Relaxed structures from a DFT study of the reaction O-SiMe2(NMe2)* + H2O → O-SiMe2(OH)* + HNMe2 (co-reactant's ligand exchange; following O-H* + SiMe2(NMe2)2 → O-SiMe2(NMe2)* + HNMe2; the grafted Si is bonded to one O of the surface) on hydroxylated α-Al2O3(0001), with 15.3 bridging OH per nm²

They can include metastable forms and reference structures, such as a clean host or a free molecule. Learned potentials proposed many of the starting structures, and made any amorphous part.

A slab (Al49C2H27O85Si), relaxed in r2SCAN+rVV10 with the first 35 atoms held:
164
Lattice="12.5758 0 0 -6.2879 10.891 0 0 0 25" pbc="T T F"
Al 0.001 0 6
Al 8.085 1.556 6
Al 3.594 3.112 6
Al -0.897 4.668 6
Al 7.187 6.224 6
Al 2.696 7.78 6
Al -1.796 9.335 6
O 11.002 0.59 6.137
O 1.299 1.069 6.137
O 3.871 1.453 6.137
O 6.511 2.146 6.137
O 9.383 2.625 6.137
O -0.621 3.009 6.137
O 2.019 3.702 6.137
O 4.892 4.181 6.137
O 7.464 4.565 6.137
O -2.472 5.258 6.137
O 0.401 5.737 6.137
O 2.972 6.121 6.137
O 5.612 6.814 6.137
O -4.091 7.293 6.137
O -1.519 7.677 6.137
O 1.121 8.369 6.137
O 3.994 8.848 6.137
O 6.565 9.233 6.137
O -3.37 9.925 6.137
O -0.498 10.404 6.137
O 2.074 10.788 6.137
Al 5.39 1.038 7.002
Al 0.899 2.594 7.002
Al 8.984 4.149 7.002
Al 4.492 5.705 7.002
Al 0.001 7.261 7.002
Al -4.49 8.817 7.002
Al 3.594 10.373 7.002
Al 2.696 0.519 7.279
Al 10.78 2.075 7.281
Al 6.289 3.631 7.28
Al 1.798 5.188 7.283
Al -2.694 6.742 7.281
Al 5.39 8.299 7.281
Al 0.898 9.854 7.28
O 4.276 0.064 8.279
O 6.79 0.559 8.278
O 9.597 0.933 8.28
O -0.216 1.623 8.28
O 2.298 2.116 8.276
O 5.106 2.488 8.277
O 7.87 3.177 8.28
O 10.382 3.67 8.276
O 0.616 4.048 8.28
O 3.376 4.736 8.284
O 5.89 5.226 8.274
O 8.699 5.6 8.277
O -1.11 6.287 8.282
O 1.4 6.784 8.284
O 4.203 7.154 8.286
O 6.97 7.846 8.277
O -3.092 8.339 8.274
O -0.279 8.711 8.28
O 2.477 9.402 8.282
O 4.992 9.895 8.278
O -4.775 10.269 8.277
Al 3.595 3.111 9.149
Al -0.897 4.665 9.149
Al 7.185 6.222 9.146
Al -1.795 9.332 9.15
Al 0.002 0.002 9.15
Al 8.085 1.555 9.152
Al 2.693 7.783 9.155
Al 5.39 1.036 9.61
Al 0.899 2.597 9.612
Al 8.98 4.148 9.61
Al 4.485 5.705 9.616
Al 0.002 7.262 9.617
Al -4.492 8.819 9.607
Al 3.591 10.375 9.611
O 8.361 0.118 10.469
O 11.186 0.481 10.467
O 1.112 0.966 10.464
O 3.871 1.673 10.46
O 6.698 2.034 10.463
O 9.199 2.52 10.468
O -0.623 3.237 10.459
O 2.206 3.587 10.467
O 4.71 4.074 10.461
O 7.464 4.786 10.463
O -2.286 5.145 10.461
O 0.228 5.643 10.49
O 2.955 6.338 10.49
O 5.804 6.7 10.454
O 8.297 7.188 10.458
O -1.529 7.897 10.451
O 1.313 8.253 10.485
O 3.807 8.741 10.462
O 6.566 9.46 10.457
O -3.187 9.813 10.463
O -0.685 10.295 10.462
Al 2.695 0.513 11.385
Al 10.784 2.078 11.387
Al 6.293 3.628 11.384
Al 1.809 5.174 11.426
Al -2.703 6.743 11.373
Al 5.404 8.304 11.373
Al 0.893 9.854 11.389
Al 12.555 0.024 11.724
Al 8.067 1.576 11.725
Al 3.578 3.115 11.713
Al -0.918 4.694 11.716
Al 7.163 6.244 11.717
Al 2.694 7.782 11.728
Al -1.818 9.355 11.722
O 4.261 7.327 12.512
O -0.276 8.879 12.541
O 6.925 0.448 12.585
H 4.823 0.595 12.643
O 9.609 1.105 12.57
O -0.418 1.549 12.625
O 2.445 1.996 12.607
H 0.341 2.155 12.64
O 5.119 2.651 12.564
O 7.664 3.098 12.628
O -2.036 3.566 12.614
O 0.625 4.224 12.555
O 3.182 4.626 12.617
O 6.04 5.112 12.613
H 3.926 5.249 12.636
O 8.704 5.767 12.563
O -1.327 6.228 12.603
H -0.609 6.881 12.572
O 6.772 7.769 12.619
O -2.95 8.226 12.6
H 7.53 8.379 12.645
O 2.31 9.336 12.628
O 5.138 9.786 12.597
H 3.065 9.954 12.626
O -4.768 10.434 12.563
O -2.223 10.877 12.621
H 8.417 3.712 12.651
O 1.646 6.69 12.782
H 2.837 1.707 13.434
H -1.641 3.275 13.439
H 6.449 4.822 13.432
H 4.501 7.371 13.434
H -2.581 7.957 13.444
H 5.495 9.486 13.436
H 7.173 0.211 13.48
H 9.773 1.356 13.478
H 5.275 2.916 13.47
H 0.791 4.4 13.48
H 8.866 6.034 13.467
H -0.08 8.878 13.486
H -4.594 10.672 13.472
H 1.694 8.929 14.213
Si 1.645 6.796 14.426
H -0.555 5.652 14.769
O 1.185 8.342 14.819
H 3.838 5.65 14.868
C 0.414 5.674 15.269
C 3.292 6.503 15.272
H 3.936 7.388 15.257
H 0.783 4.651 15.4
H 0.273 6.075 16.277
H 3.091 6.304 16.329

A slab (Al49C2H27O85Si), relaxed in r2SCAN+rVV10 with the first 35 atoms held:
164
Lattice="12.5758 0 0 -6.2879 10.891 0 0 0 25" pbc="T T F"
Al 0.001 0 6
Al 8.085 1.556 6
Al 3.594 3.112 6
Al -0.897 4.668 6
Al 7.187 6.224 6
Al 2.696 7.78 6
Al -1.796 9.335 6
O 11.002 0.59 6.137
O 1.299 1.069 6.137
O 3.871 1.453 6.137
O 6.511 2.146 6.137
O 9.383 2.625 6.137
O -0.621 3.009 6.137
O 2.019 3.702 6.137
O 4.892 4.181 6.137
O 7.464 4.565 6.137
O -2.472 5.258 6.137
O 0.401 5.737 6.137
O 2.972 6.121 6.137
O 5.612 6.814 6.137
O -4.091 7.293 6.137
O -1.519 7.677 6.137
O 1.121 8.369 6.137
O 3.994 8.848 6.137
O 6.565 9.233 6.137
O -3.37 9.925 6.137
O -0.498 10.404 6.137
O 2.074 10.788 6.137
Al 5.39 1.038 7.002
Al 0.899 2.594 7.002
Al 8.984 4.149 7.002
Al 4.492 5.705 7.002
Al 0.001 7.261 7.002
Al -4.49 8.817 7.002
Al 3.594 10.373 7.002
Al 2.695 0.519 7.28
Al 10.78 2.075 7.28
Al 6.289 3.631 7.28
Al 1.797 5.188 7.283
Al -2.694 6.742 7.28
Al 5.39 8.299 7.282
Al 0.899 9.854 7.28
O 4.276 0.065 8.278
O 6.789 0.559 8.277
O 9.598 0.933 8.278
O -0.215 1.622 8.279
O 2.298 2.117 8.278
O 5.106 2.489 8.278
O 7.869 3.177 8.28
O 10.382 3.671 8.274
O 0.617 4.047 8.281
O 3.375 4.736 8.286
O 5.889 5.225 8.274
O 8.699 5.6 8.276
O -1.111 6.288 8.282
O 1.401 6.783 8.284
O 4.202 7.153 8.288
O 6.97 7.845 8.277
O -3.091 8.338 8.276
O -0.28 8.711 8.279
O 2.476 9.401 8.282
O 4.992 9.894 8.277
O -4.774 10.269 8.277
Al 8.088 1.554 9.15
Al 3.595 3.111 9.147
Al -0.897 4.664 9.15
Al 7.185 6.221 9.147
Al -1.793 9.333 9.146
Al 0.002 0.002 9.15
Al 2.692 7.783 9.163
Al 5.391 1.036 9.608
Al 0.899 2.598 9.615
Al 8.981 4.149 9.608
Al 4.482 5.706 9.617
Al 0.001 7.259 9.615
Al -4.493 8.819 9.607
Al 3.592 10.373 9.611
O 8.361 0.121 10.462
O 11.187 0.479 10.466
O 1.114 0.967 10.465
O 3.871 1.671 10.459
O 6.698 2.032 10.464
O 9.198 2.52 10.464
O -0.625 3.235 10.454
O 2.21 3.588 10.475
O 4.71 4.073 10.463
O 7.464 4.787 10.46
O -2.287 5.145 10.459
O 0.225 5.642 10.484
O 2.954 6.336 10.501
O 5.801 6.699 10.455
O 8.298 7.188 10.458
O -1.523 7.9 10.458
O 1.305 8.249 10.485
O 3.804 8.741 10.46
O 6.566 9.46 10.458
O -3.187 9.814 10.463
O -0.681 10.298 10.462
Al 2.694 0.514 11.387
Al 10.782 2.077 11.386
Al 6.298 3.628 11.382
Al 1.796 5.176 11.426
Al -2.702 6.739 11.376
Al 5.398 8.302 11.373
Al 0.903 9.852 11.384
Al 12.554 0.024 11.723
Al 8.065 1.575 11.721
Al 3.588 3.109 11.707
Al -0.917 4.688 11.717
Al 7.162 6.245 11.718
Al 2.683 7.79 11.747
Al -1.82 9.354 11.712
O 4.257 7.321 12.52
O 6.94 0.44 12.61
H 4.825 0.597 12.643
O 9.606 1.102 12.567
O -0.422 1.548 12.622
O 2.456 2.001 12.613
H 0.328 2.165 12.648
O 5.128 2.642 12.557
O 7.666 3.097 12.625
O -2.043 3.561 12.607
H 8.421 3.709 12.649
O 0.618 4.229 12.556
O 3.213 4.63 12.629
O 6.04 5.109 12.608
H 3.963 5.253 12.628
O 8.702 5.766 12.561
O -1.332 6.219 12.602
H -0.611 6.87 12.601
O 6.772 7.77 12.618
O -2.95 8.227 12.598
H 7.53 8.378 12.643
O -0.278 8.875 12.562
O 2.28 9.331 12.622
O 5.14 9.782 12.602
H 3.033 9.947 12.638
O -4.768 10.44 12.566
O -2.216 10.873 12.624
O 1.638 6.697 12.788
H 7.339 0.157 13.436
H 2.845 1.704 13.44
H -1.652 3.285 13.439
H 6.44 4.822 13.432
H 4.448 7.507 13.437
H -2.58 7.961 13.443
H 5.514 9.49 13.436
H 9.777 1.359 13.473
H 5.305 2.877 13.467
H 0.777 4.395 13.498
H 8.87 6.025 13.467
H -0.158 9.165 13.466
H -4.607 10.689 13.476
H 2.46 4.624 14.294
Si 1.661 6.625 14.433
H -0.795 6.854 14.808
O 1.771 5.024 14.866
H 3.239 8.525 14.888
H 4.023 6.948 15.203
C 0.114 7.229 15.278
C 3.087 7.512 15.264
H 0.067 8.319 15.339
H 0.145 6.86 16.307
H 2.848 7.584 16.329

A slab (Al49C2H27O85Si), relaxed in r2SCAN+rVV10 with the first 35 atoms held:
164
Lattice="12.5758 0 0 -6.2879 10.891 0 0 0 25" pbc="T T F"
Al 0.001 0 6
Al 8.085 1.556 6
Al 3.594 3.112 6
Al -0.897 4.668 6
Al 7.187 6.224 6
Al 2.696 7.78 6
Al -1.796 9.335 6
O 11.002 0.59 6.137
O 1.299 1.069 6.137
O 3.871 1.453 6.137
O 6.511 2.146 6.137
O 9.383 2.625 6.137
O -0.621 3.009 6.137
O 2.019 3.702 6.137
O 4.892 4.181 6.137
O 7.464 4.565 6.137
O -2.472 5.258 6.137
O 0.401 5.737 6.137
O 2.972 6.121 6.137
O 5.612 6.814 6.137
O -4.091 7.293 6.137
O -1.519 7.677 6.137
O 1.121 8.369 6.137
O 3.994 8.848 6.137
O 6.565 9.233 6.137
O -3.37 9.925 6.137
O -0.498 10.404 6.137
O 2.074 10.788 6.137
Al 5.39 1.038 7.002
Al 0.899 2.594 7.002
Al 8.984 4.149 7.002
Al 4.492 5.705 7.002
Al 0.001 7.261 7.002
Al -4.49 8.817 7.002
Al 3.594 10.373 7.002
Al 2.695 0.518 7.28
Al 10.78 2.073 7.281
Al 6.29 3.631 7.28
Al 1.797 5.19 7.282
Al -2.694 6.742 7.28
Al 5.39 8.298 7.282
Al 0.9 9.855 7.281
O 4.274 0.069 8.281
O 6.787 0.562 8.277
O 9.599 0.933 8.279
O -0.214 1.621 8.282
O 2.296 2.116 8.283
O 5.103 2.489 8.281
O 7.871 3.175 8.28
O 10.386 3.668 8.278
O 0.616 4.046 8.284
O 3.374 4.734 8.283
O 5.89 5.222 8.274
O 8.703 5.597 8.276
O -1.11 6.288 8.282
O 1.399 6.784 8.281
O 4.204 7.152 8.284
O 6.973 7.843 8.276
O -3.09 8.341 8.273
O -0.281 8.714 8.278
O 2.476 9.402 8.278
O 4.992 9.895 8.275
O -4.775 10.27 8.279
Al 3.592 3.116 9.146
Al -0.896 4.667 9.149
Al 7.188 6.217 9.144
Al -1.793 9.335 9.147
Al 8.087 1.553 9.153
Al 2.693 7.786 9.164
Al 6.287 10.888 9.153
Al 5.388 1.042 9.612
Al 0.898 2.592 9.609
Al 8.986 4.145 9.61
Al 4.486 5.709 9.613
Al 0.005 7.267 9.614
Al -4.492 8.813 9.606
Al 3.588 10.37 9.612
O 5.812 6.69 10.449
O 8.358 0.125 10.46
O 11.185 0.472 10.471
O 1.102 0.964 10.478
O 3.859 1.681 10.473
O 6.691 2.04 10.47
O 9.202 2.519 10.469
O -0.614 3.22 10.473
O 2.198 3.599 10.48
O 4.704 4.076 10.464
O 7.471 4.785 10.46
O -2.274 5.138 10.46
O 0.227 5.644 10.488
O 2.953 6.34 10.475
O 8.317 7.182 10.451
O -1.519 7.905 10.455
O 1.308 8.252 10.479
O 3.804 8.743 10.451
O 6.561 9.448 10.453
O -3.188 9.815 10.46
O -0.686 10.306 10.462
Al 2.681 0.514 11.373
Al 10.782 2.063 11.394
Al 6.295 3.64 11.395
Al 1.808 5.228 11.416
Al -2.677 6.739 11.376
Al 5.395 8.271 11.389
Al 0.907 9.853 11.386
Al 8.059 1.58 11.727
Al 3.597 3.138 11.702
Al -0.908 4.673 11.716
Al 7.198 6.245 11.709
Al -1.819 9.37 11.714
Al 6.24 10.851 11.73
Al 2.71 7.797 11.751
O 4.265 7.354 12.55
O -0.28 8.889 12.545
O -4.765 10.447 12.549
O 4.047 0.009 12.619
O 6.934 0.446 12.607
H 4.804 0.619 12.649
O 9.599 1.102 12.566
O 2.388 2.052 12.618
O 5.11 2.653 12.575
O 7.657 3.103 12.629
H 1.029 3.389 12.583
O -2.018 3.543 12.611
O 0.635 4.271 12.619
O 3.21 4.659 12.583
O 6.049 5.138 12.589
O 8.734 5.76 12.557
O -1.302 6.206 12.605
H 4.435 6.404 12.636
H -0.574 6.848 12.601
O 6.808 7.765 12.597
O -2.935 8.228 12.6
H 7.565 8.372 12.605
O 2.281 9.333 12.617
O 5.112 9.733 12.585
O -0.459 1.458 12.676
H 8.405 3.723 12.656
H 3.04 9.94 12.65
H 0.392 1.889 12.796
O 1.635 6.71 12.77
H 7.315 0.159 13.44
H -2.565 7.961 13.444
H 5.365 9.36 13.433
H 9.778 1.326 13.479
H 2.745 1.748 13.459
H 5.294 2.909 13.478
H -1.651 3.291 13.46
H 2.902 4.634 13.501
H 6.373 4.902 13.461
H 8.892 6.016 13.466
H -0.136 9.112 13.464
H -4.558 10.52 13.478
H 1.068 4.63 14.284
Si 1.685 6.7 14.427
H -0.743 7.259 14.783
O 1.669 5.106 14.892
H 4.098 6.859 15.027
H 3.347 8.451 14.963
C 0.212 7.533 15.23
C 3.188 7.412 15.254
H 0.311 8.623 15.258
H 0.197 7.204 16.272
H 3.014 7.373 16.334
